Relaxed structures from a DFT study of an adlayer of CH3O on Si-terminated hexagonal MoSi2(10-11)

They can include metastable forms and reference structures, such as a clean host or a free molecule. Learned potentials proposed many of the starting structures, and made any amorphous part.

A slab (C15H45Mo18O15Si42), relaxed in rev-vdW-DF2 with the first 27 atoms held:
135
Lattice="10.3614 0 0 -1.1248 10.3002 0 0 0 25" pbc="T T F"
Si 4.466 0.665 6
Si 9.451 2.389 6.018
Si 7.545 4.098 6
Si 2.169 5.822 6.018
Si 0.262 7.532 6
Si 5.248 9.255 6.018
Si 1.502 1.751 6.596
Si 4.58 5.184 6.596
Si 7.659 8.617 6.596
Si 7.383 1.099 7.139
Mo 5.476 2.832 7.148
Si 0.1 4.532 7.139
Mo 8.555 6.265 7.148
Si 3.179 7.965 7.139
Mo 1.273 9.699 7.148
Mo 9.818 0.487 7.717
Mo 2.536 3.92 7.717
Mo 5.614 7.354 7.717
Si 3.408 1.566 8.296
Mo 8.417 3.292 8.287
Si 6.487 4.999 8.296
Mo 1.134 6.726 8.287
Si -0.796 8.433 8.296
Mo 4.213 10.159 8.287
Si 0.491 2.657 8.839
Si 3.57 6.09 8.839
Si 6.649 9.524 8.839
Si 1.408 0.376 9.323
Si 4.487 3.809 9.323
Si 7.566 7.243 9.323
Si 6.375 2.087 9.408
Si 9.454 5.52 9.408
Si 2.172 8.954 9.408
Si 8.76 1.427 10.057
Si 1.478 4.86 10.057
Si 4.556 8.294 10.057
Mo 2.37 2.54 10.47
Mo 5.449 5.974 10.47
Mo 8.528 9.407 10.47
Si 4.287 0.866 10.563
Si 7.366 4.3 10.563
Si 0.083 7.733 10.563
Mo 6.728 0.148 11.313
Mo 9.807 3.581 11.313
Mo 2.525 7.014 11.313
Si 0.313 1.268 11.59
Mo 5.261 3.077 11.614
Si 3.392 4.702 11.59
Mo 8.34 6.511 11.614
Si 6.471 8.135 11.59
Mo 1.057 9.944 11.614
Si 7.63 2.439 12.125
Si 0.347 5.872 12.125
Si 3.426 9.306 12.125
Si 2.716 1.304 13.306
O 4.259 2.051 13.342
Si 5.795 4.737 13.306
O 7.338 5.484 13.343
Si 8.874 8.171 13.306
O 0.055 8.918 13.342
Si 7.592 0.108 13.732
Si 0.31 3.541 13.732
Si 3.389 6.975 13.732
O 1.955 2.841 13.93
O 5.034 6.274 13.93
O 8.113 9.707 13.93
H 5.157 0.391 14.146
H 8.236 3.825 14.147
H 0.953 7.258 14.146
H 6.06 1.933 14.167
H 9.139 5.366 14.167
H 1.856 8.8 14.167
H 0.327 0.812 14.349
C 5.105 1.466 14.311
C 8.184 4.899 14.311
C 0.901 8.333 14.311
O 7.97 1.676 14.357
H 3.405 4.246 14.35
O 0.687 5.11 14.357
H 6.485 7.678 14.351
O 3.766 8.543 14.357
O 2.698 0.562 14.826
O 5.777 3.995 14.826
O 8.855 7.429 14.827
C 10.086 0.084 14.889
C 2.803 3.517 14.889
C 5.882 6.95 14.89
O -0.248 2.911 15.21
O 2.831 6.345 15.21
O 5.91 9.778 15.209
H 4.757 1.669 15.335
H 7.836 5.103 15.335
H 0.553 8.536 15.335
H 3.443 2.801 15.393
H 6.521 6.233 15.395
H -0.761 9.668 15.393
H 9.463 0.586 15.617
H 2.18 4.018 15.618
H 5.258 7.452 15.617
C 7.674 2.078 15.694
C 0.392 5.511 15.694
C 3.47 8.945 15.694
H 7.801 3.151 15.781
H 0.519 6.584 15.78
H 3.598 10.018 15.78
H 6.651 1.821 15.976
H 9.73 5.255 15.976
H 2.447 8.689 15.975
C 2.475 0.806 16.181
C 5.554 4.238 16.181
C 8.634 7.673 16.181
H 1.754 1.607 16.343
H 4.832 5.038 16.344
H 7.916 8.475 16.345
H 8.342 1.606 16.416
H 1.06 5.04 16.416
H 4.138 8.474 16.416
C -0.048 2.881 16.597
C 3.031 6.314 16.597
C 6.11 9.747 16.596
H 3.41 1.078 16.715
H 5.166 3.322 16.666
H 6.489 4.511 16.715
H 8.243 6.758 16.667
H -0.791 7.943 16.715
H 0.96 10.191 16.666
H 0.941 3.234 16.925
H 4.021 6.666 16.925
H 7.1 10.1 16.924
H -0.151 1.848 16.975
H 2.928 5.281 16.975
H 6.009 8.713 16.974
H 6.479 0.058 17.123
H 9.557 3.494 17.123
H 2.276 6.927 17.123
